Relaxed structures from a DFT study of Na on B's site in free-standing monolayer h-BN

They can include metastable forms and reference structures, such as a clean host or a free molecule. Learned potentials proposed many of the starting structures, and made any amorphous part.

A slab (B80N81Na, charge +2), relaxed in r2SCAN+rVV10:
162
Lattice="22.4948 0 0 -11.2474 19.4811 0 0 0 16" pbc="T T F"
B 9.998 0.001 6.722
B 12.497 0.001 6.723
N 9.997 1.443 6.718
N 12.498 1.443 6.718
B 8.748 2.165 6.739
B 11.247 2.165 6.706
B 13.746 2.165 6.739
N 8.747 3.607 6.722
N 11.247 3.608 6.692
N 13.748 3.607 6.72
B 7.499 4.329 6.744
B 9.998 4.329 6.693
B 12.497 4.329 6.692
B 14.996 4.329 6.742
N 7.498 5.771 6.723
N 9.997 5.772 6.68
N 12.497 5.772 6.679
N 14.997 5.771 6.718
B 6.249 6.494 6.742
B 8.748 6.494 6.693
B 11.247 6.494 6.674
B 13.747 6.494 6.69
B 16.246 6.494 6.737
N 6.249 7.936 6.721
N 8.748 7.937 6.691
N 11.247 7.937 6.676
N 13.747 7.937 6.686
N 16.246 7.936 6.714
B -5 8.658 6.721
B -2.501 8.657 6.744
B 2.501 8.658 6.748
B 5 8.658 6.727
B 7.498 8.658 6.706
B 9.998 8.658 6.689
B 12.497 8.658 6.686
B 14.996 8.658 6.7
N -4.999 10.101 6.709
N -2.5 10.1 6.713
N 0 10.098 6.716
N 2.5 10.1 6.718
N 5 10.101 6.716
N 7.499 10.102 6.717
N 9.998 10.102 6.714
N 12.497 10.102 6.712
N 14.996 10.102 6.711
B -6.25 10.822 6.717
B -3.75 10.822 6.708
B -1.251 10.822 6.704
B 1.251 10.822 6.706
B 3.75 10.822 6.714
B 6.25 10.822 6.724
B 8.748 10.822 6.734
B 11.247 10.822 6.734
B 13.746 10.822 6.73
N -6.25 12.267 6.745
N -3.75 12.266 6.71
N -1.25 12.265 6.691
N 1.25 12.265 6.693
N 3.75 12.266 6.715
B -5 12.987 6.738
B -2.501 12.987 6.7
B 0 12.987 6.689
B 2.501 12.987 6.704
B 5 12.987 6.743
N -2.502 14.432 6.709
N 0 14.431 6.69
N 2.502 14.432 6.713
B -3.75 15.152 6.745
B -1.25 15.153 6.701
B 1.25 15.153 6.702
B 3.75 15.152 6.749
N -1.251 16.596 6.711
N 1.251 16.596 6.713
B -2.499 17.318 6.74
B 0 17.317 6.71
B 2.499 17.318 6.743
N -2.501 18.76 6.75
N 0 18.76 6.712
B 7.499 0.001 6.796
B 14.995 0.001 6.798
N 7.496 1.444 6.788
N 14.998 1.444 6.789
B 6.25 2.166 6.831
B 16.245 2.166 6.831
N 6.248 3.607 6.798
N 16.247 3.607 6.797
B 5.001 4.329 6.832
B 17.493 4.329 6.83
N 4.999 5.77 6.791
N 17.496 5.77 6.788
B -3.751 6.494 6.798
B -1.253 6.494 6.833
B 1.253 6.494 6.833
B 3.751 6.494 6.801
N -3.749 7.935 6.751
N -1.25 7.933 6.772
N 1.25 7.933 6.774
N 3.749 7.935 6.757
B 0 8.657 6.753
N 6.25 12.267 6.751
N 8.75 12.267 6.782
N 11.247 12.267 6.787
N 13.745 12.267 6.778
B -7.499 12.986 6.789
B 7.499 12.986 6.794
B 9.999 12.985 6.823
B 12.496 12.985 6.821
N -7.5 14.431 6.845
N -5.002 14.432 6.764
N 5.002 14.432 6.769
N 7.5 14.431 6.85
B -6.25 15.149 6.824
B 6.25 15.149 6.83
N -3.752 16.597 6.765
N 3.752 16.597 6.769
B -4.997 17.319 6.827
B 4.997 17.319 6.831
N 2.501 18.76 6.752
B 5.005 0.004 6.936
B 17.49 0.004 6.939
N 4.998 1.444 6.923
N 17.497 1.444 6.924
N 3.75 3.606 6.924
N 18.745 3.606 6.924
B 2.506 4.332 6.938
B 19.989 4.332 6.938
N -2.5 5.771 6.854
N 0 5.769 6.883
N 2.5 5.77 6.855
N 9.999 14.431 6.917
N 12.496 14.431 6.915
B 8.749 15.145 6.934
B 13.746 15.144 6.931
N -6.251 16.596 6.877
N 6.251 16.596 6.881
N -5 18.76 6.85
N 5 18.761 6.853
B 3.75 2.164 6.987
B 18.745 2.165 6.988
N -1.252 3.613 7.034
N 1.252 3.613 7.033
B 0 4.335 6.995
B 11.248 15.151 6.981
N -8.744 16.59 7.031
N 8.744 16.59 7.034
B -7.493 17.313 6.993
B 7.493 17.313 6.996
N -7.492 18.758 7.034
N 7.492 18.758 7.036
N 2.501 1.443 7.136
N 19.994 1.443 7.136
N 11.248 16.593 7.133
B 2.504 0.001 7.207
B 19.991 0.002 7.207
B 1.254 2.167 7.206
B 21.241 2.167 7.206
B -9.997 17.311 7.205
B 9.997 17.311 7.206
N 0 1.583 7.558
N -9.875 18.688 7.56
N 9.876 18.689 7.559
Na 0.001 0 9.326

A slab (B80N81Na, charge +2, net moment 2 μB), relaxed in r2SCAN+rVV10:
162
Lattice="22.4948 0 0 -11.2474 19.4811 0 0 0 16" pbc="T T F"
B 9.999 0.001 6.689
B 12.497 0.001 6.69
N 7.497 1.444 6.747
N 9.998 1.444 6.684
N 12.498 1.444 6.685
N 14.998 1.444 6.749
B 8.749 2.165 6.703
B 11.248 2.165 6.674
B 13.747 2.165 6.704
N 8.748 3.608 6.688
N 11.248 3.608 6.665
N 13.748 3.608 6.688
B 7.499 4.329 6.707
B 9.998 4.329 6.666
B 12.498 4.329 6.666
B 14.997 4.329 6.708
N 4.999 5.771 6.748
N 7.498 5.771 6.688
N 9.998 5.772 6.657
N 12.498 5.772 6.657
N 14.997 5.771 6.688
N 17.497 5.771 6.748
B 6.25 6.494 6.703
B 8.749 6.494 6.666
B 11.248 6.494 6.653
B 13.747 6.494 6.666
B 16.246 6.494 6.703
N -3.749 7.937 6.714
N -1.25 7.938 6.741
N 1.251 7.938 6.741
N 3.75 7.937 6.714
N 6.249 7.936 6.684
N 8.749 7.937 6.664
N 11.248 7.937 6.657
N 13.747 7.937 6.664
N 16.247 7.936 6.684
B -4.999 8.659 6.689
B -2.5 8.659 6.71
B 0 8.66 6.721
B 2.501 8.659 6.711
B 5 8.659 6.689
B 7.499 8.658 6.673
B 9.998 8.658 6.665
B 12.497 8.658 6.665
B 14.997 8.658 6.673
N -4.999 10.101 6.68
N -2.499 10.101 6.683
N 0 10.101 6.685
N 2.5 10.101 6.683
N 5 10.101 6.681
N 7.499 10.101 6.684
N 9.999 10.102 6.687
N 12.497 10.102 6.687
N 14.996 10.101 6.683
B -6.248 10.822 6.688
B -3.749 10.823 6.679
B -1.249 10.823 6.676
B 1.25 10.823 6.676
B 3.75 10.823 6.68
B 6.249 10.822 6.689
B 8.749 10.823 6.702
B 11.248 10.822 6.706
B 13.747 10.823 6.702
N -6.248 12.265 6.712
N -3.749 12.266 6.682
N -1.249 12.266 6.666
N 1.25 12.266 6.666
N 3.75 12.266 6.683
N 6.249 12.265 6.714
N 8.749 12.267 6.747
N 13.746 12.267 6.746
B -4.998 12.986 6.709
B -2.499 12.987 6.675
B 0 12.987 6.664
B 2.5 12.987 6.676
B 4.999 12.986 6.71
N -4.998 14.43 6.74
N -2.499 14.431 6.685
N 0 14.431 6.666
N 2.5 14.431 6.686
N 4.999 14.43 6.741
B -3.747 15.151 6.72
B -1.249 15.152 6.676
B 1.25 15.152 6.676
B 3.748 15.151 6.721
N -3.748 16.595 6.74
N -1.249 16.595 6.683
N 1.25 16.595 6.683
N 3.749 16.595 6.742
B -2.497 17.317 6.71
B 0 17.317 6.68
B 2.498 17.317 6.711
N -2.498 18.76 6.713
N 0 18.76 6.681
N 2.499 18.76 6.715
B 7.503 0.001 6.757
B 14.993 0.001 6.758
B 6.25 2.166 6.79
B 16.245 2.166 6.791
N 6.248 3.607 6.758
N 16.248 3.607 6.759
B 5.001 4.33 6.79
B 17.495 4.33 6.791
N -2.501 5.777 6.822
N 2.502 5.777 6.822
B -3.751 6.497 6.758
B -1.252 6.499 6.807
B 1.253 6.499 6.807
B 3.752 6.497 6.758
N 11.248 12.268 6.757
B -7.496 12.983 6.756
B 7.497 12.983 6.757
B 9.998 12.986 6.789
B 12.497 12.986 6.788
N -7.495 14.426 6.82
N 7.496 14.426 6.821
B -6.245 15.147 6.805
B 6.246 15.147 6.807
B -4.993 17.316 6.806
B 4.993 17.316 6.807
N -4.994 18.759 6.821
N 4.994 18.759 6.822
B 5.014 0.001 6.91
B 17.482 0.001 6.912
N 4.997 1.443 6.878
N 17.499 1.443 6.879
B 3.751 2.166 6.941
B 18.744 2.166 6.942
N 3.748 3.606 6.878
N 18.747 3.606 6.879
B -2.507 4.341 6.912
B 2.508 4.341 6.911
N 0 5.777 6.862
N 9.999 14.432 6.877
N 12.497 14.432 6.877
B -8.741 15.139 6.909
B 8.742 15.139 6.91
B 11.248 15.15 6.94
N -6.244 16.593 6.86
N 6.245 16.593 6.862
N -1.256 3.627 7.039
N 1.257 3.627 7.039
B 0 4.346 6.989
N -8.734 16.579 7.037
N 8.735 16.579 7.038
B -7.483 17.308 6.987
B 7.484 17.308 6.989
N -7.478 18.756 7.037
N 7.479 18.756 7.039
N 2.497 1.441 7.118
N 19.999 1.441 7.12
N 11.248 16.599 7.118
B 2.532 -0.002 7.209
B 19.964 -0.002 7.211
B -1.264 2.193 7.211
B 1.265 2.193 7.21
B -9.98 17.289 7.209
B 9.981 17.289 7.21
N 0.001 1.62 7.576
N -9.844 18.671 7.574
N 9.846 18.671 7.575
Na 0.001 -0.001 9.347

A slab (B80N81Na, net moment 2 μB), relaxed in r2SCAN+rVV10:
162
Lattice="22.4948 0 0 -11.2474 19.4811 0 0 0 16" pbc="T T F"
B 11.248 2.164 6.85
N 11.248 3.608 6.848
B 9.998 4.329 6.848
N 9.998 5.772 6.845
N 12.497 5.772 6.847
B 8.748 6.494 6.848
B 11.248 6.494 6.844
B 13.747 6.494 6.85
N 8.748 7.937 6.847
N 11.248 7.937 6.846
N 13.747 7.937 6.848
B 7.499 8.658 6.849
B 9.998 8.658 6.85
B 12.497 8.658 6.85
B 14.997 8.658 6.849
N -4.999 10.101 6.846
N -2.499 10.102 6.844
N 0 10.102 6.846
N 2.5 10.102 6.846
N 4.999 10.101 6.848
B -3.749 10.823 6.843
B -1.249 10.823 6.841
B 1.25 10.823 6.843
B 3.749 10.823 6.846
N -3.748 12.266 6.845
N -1.249 12.266 6.837
N 1.25 12.266 6.839
N 3.749 12.266 6.849
B -2.499 12.987 6.841
B 0 12.987 6.837
B 2.499 12.987 6.845
N -2.499 14.43 6.846
N 0 14.43 6.839
N 2.499 14.43 6.85
B -1.249 15.152 6.842
B 1.25 15.152 6.844
N -1.249 16.595 6.846
N 1.25 16.595 6.848
B 0 17.316 6.846
N 0 18.759 6.848
B 7.5 0 6.887
B 9.998 0 6.852
B 12.497 0 6.854
B 14.996 0 6.892
N 7.499 1.443 6.885
N 9.998 1.443 6.852
N 12.497 1.443 6.854
N 14.996 1.443 6.891
B 6.249 2.165 6.914
B 8.748 2.164 6.863
B 13.747 2.164 6.867
B 16.246 2.165 6.92
N 6.25 3.608 6.896
N 8.749 3.608 6.858
N 13.747 3.608 6.861
N 16.246 3.608 6.902
B 4.999 4.329 6.913
B 7.499 4.329 6.868
B 12.497 4.329 6.85
B 14.997 4.329 6.872
B 17.496 4.329 6.918
N -2.5 5.775 6.921
N 0 5.776 6.941
N 2.501 5.775 6.918
N 5 5.773 6.884
N 7.499 5.772 6.857
N 14.997 5.772 6.861
N 17.496 5.773 6.888
B -3.75 6.495 6.888
B -1.25 6.495 6.91
B 1.25 6.495 6.909
B 3.75 6.495 6.885
B 6.249 6.494 6.862
B 16.246 6.494 6.865
N -3.749 7.938 6.862
N -1.25 7.938 6.872
N 1.25 7.938 6.872
N 3.75 7.938 6.861
N 6.249 7.937 6.852
N 16.246 7.937 6.852
B -4.999 8.658 6.851
B -2.499 8.659 6.858
B 0 8.659 6.862
B 2.5 8.659 6.858
B 4.999 8.658 6.852
N 7.498 10.101 6.854
N 9.998 10.101 6.861
N 12.497 10.101 6.861
N 14.997 10.101 6.853
B -6.248 10.822 6.852
B 6.249 10.822 6.855
B 8.748 10.823 6.866
B 11.248 10.823 6.872
B 13.747 10.823 6.865
N -6.248 12.265 6.863
N 6.248 12.265 6.867
N 8.748 12.265 6.891
N 11.248 12.265 6.902
N 13.747 12.265 6.889
B -7.497 12.986 6.89
B -4.998 12.987 6.859
B 4.999 12.987 6.863
B 7.498 12.986 6.892
B 9.998 12.987 6.92
B 12.497 12.987 6.919
N -7.496 14.428 6.924
N -4.997 14.429 6.875
N 4.998 14.429 6.879
N 7.496 14.428 6.927
B -6.247 15.151 6.913
B -3.748 15.151 6.864
B 3.749 15.151 6.868
B 6.248 15.151 6.917
N -6.245 16.593 6.944
N -3.748 16.594 6.874
N 3.748 16.594 6.879
N 6.246 16.593 6.949
B -4.997 17.316 6.912
B -2.499 17.316 6.859
B 2.499 17.316 6.863
B 4.998 17.316 6.917
N -4.995 18.759 6.921
N -2.498 18.759 6.863
N 2.499 18.759 6.866
N 4.996 18.759 6.927
B 5.003 0 6.981
B 17.492 0 6.988
N 5.001 1.444 6.97
N 17.494 1.444 6.977
B 3.75 2.165 7.017
B 18.746 2.165 7.023
N 3.752 3.609 6.969
N 18.744 3.609 6.975
B -2.502 4.332 6.983
B 0 4.333 7.025
B 2.502 4.332 6.979
N 9.998 14.428 6.977
N 12.498 14.428 6.977
B -8.746 15.148 6.986
B 8.747 15.148 6.988
B 11.248 15.152 7.024
B -7.495 17.315 7.027
B 7.495 17.314 7.032
N 2.506 1.447 7.135
N 19.989 1.447 7.14
N -1.254 3.619 7.063
N 1.254 3.619 7.06
N -8.74 16.585 7.065
N 8.741 16.585 7.068
N 11.248 16.588 7.141
N -7.486 18.758 7.062
N 7.487 18.758 7.068
B 2.503 0.002 7.195
B 19.992 0.001 7.199
B -1.252 2.167 7.196
B 1.253 2.167 7.193
B -9.997 17.313 7.198
B 9.997 17.313 7.2
N 0.001 1.558 7.446
N -9.898 18.703 7.447
N 9.899 18.703 7.45
Na 0.003 0.002 9.163

A slab (B80N81Na, charge +1, net moment 1 μB), relaxed in r2SCAN+rVV10:
162
Lattice="22.4948 0 0 -11.2474 19.4811 0 0 0 16" pbc="T T F"
B 11.249 2.165 6.746
N 8.75 3.608 6.743
N 11.25 3.607 6.735
B 7.503 4.331 6.75
B 10.001 4.33 6.731
B 12.499 4.329 6.738
N 7.5 5.772 6.734
N 10 5.771 6.721
N 12.5 5.771 6.73
B 6.253 6.496 6.741
B 8.751 6.493 6.721
B 11.25 6.492 6.721
B 13.748 6.492 6.738
N 6.25 7.937 6.727
N 8.75 7.936 6.718
N 11.249 7.935 6.721
N 13.748 7.935 6.735
B 5.002 8.66 6.732
B 7.501 8.657 6.722
B 10 8.655 6.722
B 12.498 8.655 6.731
B 14.997 8.656 6.745
N 2.499 10.102 6.738
N 4.999 10.101 6.728
N 7.499 10.1 6.728
N 9.999 10.099 6.735
N 12.498 10.1 6.744
B -1.251 10.824 6.749
B 1.249 10.824 6.74
B 3.749 10.823 6.733
B 6.249 10.82 6.734
B 8.749 10.818 6.743
N -1.252 12.267 6.745
N 1.248 12.267 6.737
N 3.748 12.266 6.739
B -0.002 12.988 6.741
B 2.498 12.987 6.741
N -0.002 14.432 6.746
B 7.502 0.003 6.805
B 9.999 0.002 6.76
B 12.496 0.001 6.762
B 14.993 0.001 6.812
N 7.498 1.445 6.791
N 9.998 1.444 6.752
N 12.499 1.443 6.757
N 15.001 1.443 6.805
B 6.254 2.17 6.813
B 8.751 2.167 6.759
B 13.748 2.165 6.77
B 16.246 2.165 6.835
N 6.25 3.609 6.783
N 13.75 3.606 6.758
N 16.251 3.605 6.81
B 5.007 4.334 6.805
B 14.997 4.329 6.772
B 17.496 4.329 6.834
N 2.504 5.779 6.834
N 5.001 5.773 6.773
N 14.999 5.77 6.757
N 17.498 5.769 6.803
B -3.751 6.496 6.81
B -1.252 6.5 6.841
B 1.254 6.502 6.83
B 3.756 6.501 6.782
B 16.246 6.493 6.769
N -3.749 7.936 6.778
N -1.25 7.938 6.793
N 1.25 7.939 6.782
N 3.751 7.939 6.751
N 16.247 7.935 6.755
B -5 8.658 6.76
B -2.501 8.661 6.774
B 0 8.662 6.774
B 2.501 8.662 6.755
N -5 10.101 6.755
N -2.501 10.102 6.756
N -0.001 10.102 6.75
N 14.996 10.1 6.752
B -6.25 10.821 6.759
B -3.751 10.823 6.755
B 11.248 10.817 6.751
B 13.746 10.819 6.76
N -6.251 12.266 6.778
N -3.752 12.267 6.76
N 6.248 12.263 6.754
N 8.748 12.263 6.775
N 11.247 12.264 6.785
N 13.745 12.265 6.792
B -5.001 12.987 6.779
B -2.502 12.988 6.755
B 4.997 12.984 6.757
B 7.496 12.978 6.785
B 9.997 12.978 6.807
B 12.495 12.98 6.814
B 14.995 12.983 6.805
N -5.003 14.432 6.803
N -2.503 14.432 6.763
N 2.498 14.431 6.752
N 4.998 14.429 6.785
N 7.494 14.423 6.838
B -6.249 15.149 6.847
B 6.243 15.144 6.834
B -3.751 15.153 6.789
B -1.252 15.153 6.755
B 1.247 15.153 6.751
B 3.746 15.15 6.777
N -3.753 16.598 6.803
N -1.252 16.597 6.761
N 1.248 16.596 6.758
N 3.748 16.595 6.796
B -4.997 17.319 6.847
B -2.5 17.318 6.779
B -0.001 17.318 6.757
B 2.496 17.317 6.776
B 4.992 17.315 6.845
N -2.501 18.761 6.778
N 0 18.761 6.756
N 2.5 18.76 6.78
B 5.009 0.007 6.916
B 17.485 0 6.931
N 4.998 1.447 6.879
N 17.503 1.441 6.904
B 3.757 2.173 6.918
N 3.752 3.611 6.874
N 18.751 3.602 6.903
B -2.505 4.338 6.928
B 2.514 4.346 6.906
N -2.499 5.773 6.857
N 0.002 5.777 6.879
N -7.501 14.43 6.855
N 9.996 14.426 6.877
N 12.493 14.43 6.881
B 8.74 15.13 6.909
B 11.244 15.141 6.92
B 13.746 15.14 6.917
N -6.253 16.597 6.887
N 6.245 16.591 6.883
N -5 18.762 6.855
N 4.998 18.758 6.86
N 2.498 1.45 7.049
B 18.748 2.163 6.952
N -1.249 3.62 7.031
N 1.261 3.63 7.019
B 0.003 4.348 6.985
N -8.747 16.589 7.016
N 8.734 16.574 7.023
B -7.492 17.313 6.98
B 7.483 17.304 6.989
N -7.493 18.762 7.016
N 7.488 18.753 7.034
B 2.518 0.016 7.138
N 20.008 1.436 7.098
N 11.241 16.593 7.051
B 12.493 17.293 7.139
B -1.258 2.184 7.183
B 1.274 2.199 7.165
B 9.98 17.278 7.168
B 8.727 19.478 7.185
N -9.871 18.687 7.481
N 0.018 1.621 7.55
N 9.852 18.655 7.552
Na -11.235 19.475 9.282

A slab (B80N81Na, charge +1, net moment 3 μB), relaxed in r2SCAN+rVV10:
162
Lattice="22.4948 0 0 -11.2474 19.4811 0 0 0 16" pbc="T T F"
B 11.247 2.165 6.749
N 11.247 3.608 6.74
B 9.997 4.329 6.743
B 12.496 4.33 6.738
N 9.998 5.772 6.733
N 12.497 5.772 6.727
N 14.996 5.772 6.747
B 8.748 6.493 6.741
B 11.247 6.493 6.725
B 13.746 6.494 6.73
N 8.748 7.936 6.736
N 11.247 7.937 6.725
N 13.747 7.936 6.725
N 16.246 7.936 6.737
B -5 8.659 6.74
B 7.499 8.657 6.744
B 9.998 8.657 6.733
B 12.497 8.657 6.728
B 14.996 8.658 6.729
N -4.999 10.101 6.732
N -2.499 10.102 6.737
N 0 10.102 6.745
N 2.5 10.101 6.749
N 4.999 10.101 6.748
N 7.499 10.101 6.75
N 9.998 10.102 6.749
N 12.497 10.101 6.743
N 14.996 10.101 6.735
B -6.248 10.821 6.739
B -3.749 10.822 6.733
B -1.25 10.823 6.735
B 1.25 10.823 6.741
B 3.75 10.822 6.746
N -3.749 12.266 6.737
N -1.249 12.266 6.729
N 1.25 12.266 6.733
N 3.75 12.266 6.749
B -2.499 12.987 6.735
B 0 12.987 6.731
B 2.499 12.986 6.743
N -2.499 14.431 6.746
N 0 14.431 6.735
B -1.25 15.152 6.743
B 1.249 15.153 6.745
B 7.501 0.001 6.822
B 9.998 0.001 6.762
B 12.496 0.001 6.761
B 14.993 0.001 6.815
N 7.497 1.444 6.817
N 9.997 1.444 6.759
N 12.497 1.444 6.756
N 14.998 1.443 6.807
B 8.748 2.166 6.777
B 13.746 2.165 6.77
B 16.244 2.167 6.839
N 6.248 3.607 6.828
N 8.747 3.608 6.765
N 13.747 3.607 6.755
N 16.247 3.607 6.809
B 7.499 4.329 6.782
B 14.996 4.331 6.767
B 17.494 4.331 6.833
N 4.999 5.771 6.813
N 7.498 5.771 6.763
N 17.496 5.772 6.792
B -3.752 6.498 6.798
B -1.251 6.499 6.845
B 3.752 6.496 6.818
B 6.249 6.493 6.774
B 16.245 6.494 6.755
N -3.75 7.938 6.76
N -1.25 7.938 6.789
N 1.25 7.938 6.796
N 3.75 7.937 6.778
N 6.249 7.936 6.755
B -2.5 8.66 6.76
B 0 8.66 6.775
B 2.501 8.659 6.772
B 5 8.658 6.758
B 6.249 10.82 6.755
B 8.748 10.821 6.763
B 11.248 10.82 6.761
B 13.747 10.821 6.751
N -6.248 12.265 6.758
N 6.249 12.265 6.774
N 8.749 12.266 6.799
N 11.248 12.267 6.801
N 13.746 12.266 6.787
B -7.496 12.982 6.795
B -4.998 12.986 6.758
B 4.998 12.986 6.771
B 7.497 12.983 6.808
B 9.998 12.984 6.831
B 12.498 12.985 6.826
N -7.495 14.426 6.85
N -4.998 14.429 6.788
N 2.5 14.431 6.752
N 4.999 14.43 6.796
B -6.245 15.148 6.843
B 6.246 15.147 6.849
B -3.748 15.151 6.776
B 3.748 15.151 6.781
N -3.748 16.595 6.798
N -1.249 16.596 6.752
N 1.25 16.596 6.753
N 3.749 16.595 6.799
B -2.498 17.317 6.776
B 0 17.317 6.751
B 2.497 17.317 6.776
N -2.499 18.76 6.782
N 0 18.76 6.754
N 2.499 18.76 6.78
B 17.486 0 6.94
N 4.997 1.443 6.933
N 17.498 1.443 6.914
B 6.249 2.166 6.856
N 3.749 3.606 6.933
N 18.745 3.608 6.911
B -2.507 4.341 6.937
B 5 4.329 6.854
N -2.502 5.777 6.854
N 0 5.777 6.898
N 2.501 5.776 6.873
B 1.251 6.498 6.854
N 7.497 14.427 6.86
N 9.999 14.431 6.906
N 12.497 14.43 6.904
B -8.742 15.14 6.931
B 8.743 15.142 6.934
N -6.245 16.592 6.896
N 6.247 16.594 6.896
B -4.994 17.316 6.855
B 4.994 17.317 6.852
N -4.995 18.759 6.875
N 4.996 18.76 6.866
B 5.01 0.001 6.954
B 3.75 2.166 6.987
B 18.745 2.169 6.97
B -0.001 4.344 7.013
B 2.506 4.339 6.954
B 11.25 15.148 6.964
N 8.739 16.582 7.043
B -7.487 17.308 7.009
B 7.49 17.311 7
N 7.485 18.757 7.044
N 2.497 1.442 7.137
N 19.996 1.444 7.13
N -1.257 3.627 7.058
N 1.254 3.624 7.06
N -8.736 16.578 7.053
N 11.248 16.593 7.127
N -7.483 18.755 7.057
B 2.52 0 7.217
B 19.978 -0.001 7.196
B -1.262 2.19 7.223
B 1.261 2.185 7.222
B -9.982 17.294 7.218
B 9.987 17.3 7.196
N 9.883 18.692 7.5
N -0.003 1.612 7.569
N -9.859 18.675 7.558
Na 11.243 19.479 9.275

A slab (B80N81Na, charge +1, net moment 1 μB), relaxed in HSE06:
162
Lattice="22.4557 0 0 -11.2278 19.4472 0 0 0 16" pbc="T T F"
B 9.981 0.002 6.739
B 12.474 0.001 6.742
N 9.981 1.442 6.725
N 12.478 1.441 6.731
B 8.735 2.163 6.731
B 11.229 2.162 6.715
B 13.724 2.161 6.746
N 8.734 3.602 6.707
N 11.23 3.601 6.697
N 13.726 3.6 6.727
B 7.489 4.324 6.716
B 9.983 4.322 6.689
B 12.477 4.321 6.7
B 14.971 4.321 6.746
N 4.992 5.763 6.748
N 7.487 5.762 6.693
N 9.982 5.761 6.673
N 12.478 5.761 6.686
N 14.973 5.76 6.725
B 6.242 6.484 6.705
B 8.736 6.482 6.674
B 11.23 6.481 6.674
B 13.724 6.481 6.698
B 16.218 6.481 6.742
N 3.744 7.925 6.725
N 6.239 7.923 6.687
N 8.734 7.922 6.669
N 11.229 7.922 6.673
N 13.724 7.921 6.694
N 16.219 7.921 6.725
B -4.992 8.643 6.735
B 2.497 8.647 6.733
B 4.993 8.644 6.698
B 7.487 8.642 6.677
B 9.982 8.641 6.674
B 12.476 8.641 6.687
B 14.97 8.641 6.71
N -4.991 10.083 6.729
N -2.497 10.084 6.735
N -0.001 10.085 6.73
N 2.495 10.084 6.712
N 4.99 10.083 6.693
N 7.486 10.083 6.687
N 9.981 10.082 6.693
N 12.476 10.082 6.706
N 14.97 10.083 6.72
B -6.239 10.802 6.733
B -3.744 10.805 6.732
B -1.249 10.806 6.728
B 1.247 10.806 6.716
B 3.743 10.804 6.703
B 6.238 10.801 6.698
B 8.734 10.8 6.705
B 11.228 10.799 6.716
B 13.722 10.801 6.729
N -3.745 12.246 6.74
N -1.25 12.246 6.723
N 1.246 12.245 6.713
N 3.742 12.244 6.713
N 6.237 12.242 6.724
N 8.733 12.242 6.747
B -2.497 12.966 6.736
B -0.002 12.966 6.72
B 2.493 12.965 6.718
B 4.988 12.962 6.733
N -2.498 14.407 6.748
N -0.002 14.407 6.726
N 2.494 14.406 6.734
B -1.249 15.127 6.739
B 1.245 15.126 6.733
N -1.25 16.568 6.745
N 1.246 16.567 6.742
B -0.001 17.288 6.74
N 0 18.728 6.737
B 7.489 0.003 6.792
B 14.966 0.001 6.802
N 7.484 1.442 6.771
N 14.975 1.44 6.79
B 6.242 2.165 6.799
B 16.218 2.162 6.827
N 6.239 3.602 6.761
N 16.222 3.599 6.796
B 4.997 4.326 6.788
B 17.465 4.321 6.826
N 2.5 5.77 6.829
N 17.468 5.759 6.787
B -3.745 6.486 6.797
B -1.249 6.49 6.841
B 1.252 6.491 6.827
B 3.749 6.489 6.762
N -3.743 7.922 6.759
N -1.248 7.924 6.782
N 1.248 7.925 6.769
B -2.497 8.646 6.757
B 0 8.647 6.759
N -6.24 12.245 6.758
N 11.227 12.243 6.762
N 13.721 12.244 6.77
B -4.992 12.964 6.762
B 7.482 12.956 6.762
B 9.98 12.956 6.788
B 12.474 12.958 6.799
B 14.97 12.96 6.79
N -4.994 14.407 6.794
N 4.989 14.404 6.77
N 7.481 14.398 6.828
B -6.238 15.122 6.848
B -3.744 15.126 6.779
B 3.739 15.124 6.762
B 6.232 15.118 6.827
N -3.746 16.568 6.796
N 3.742 16.566 6.786
B -4.988 17.288 6.848
B -2.495 17.288 6.767
B 2.492 17.287 6.763
B 4.983 17.284 6.843
N -2.496 18.729 6.763
N 2.495 18.728 6.765
B 5.002 0.007 6.922
B 17.453 0.001 6.938
N 4.988 1.444 6.879
N 17.473 1.439 6.908
B 3.75 2.169 6.925
N 3.745 3.604 6.872
N 18.718 3.596 6.908
B -2.502 4.333 6.937
B 2.51 4.34 6.911
N -2.495 5.764 6.857
N 0.001 5.768 6.887
N -7.487 14.404 6.853
N 9.979 14.402 6.872
N 12.472 14.405 6.88
B 8.724 15.103 6.91
B 11.224 15.115 6.926
B 13.723 15.111 6.923
N -6.241 16.568 6.896
N 6.234 16.562 6.887
N -4.99 18.73 6.853
N 4.989 18.726 6.859
B 18.715 2.16 6.962
N 1.26 3.626 7.043
B 0.003 4.343 7.004
N 8.717 16.543 7.042
N -8.73 16.557 7.04
B -7.477 17.281 7
B 7.469 17.273 7.003
N -7.477 18.729 7.039
N 2.492 1.446 7.073
N 19.974 1.433 7.118
N -1.249 3.616 7.055
N 11.222 16.566 7.074
N 7.472 18.721 7.054
B 2.522 0.015 7.17
B 19.931 -0.002 7.212
B -1.261 2.188 7.213
B 1.276 2.201 7.196
B 9.96 17.241 7.196
B 12.476 17.255 7.171
N -9.843 18.648 7.531
N 0.017 1.633 7.597
N 9.823 18.616 7.596
Na -11.218 19.442 9.331
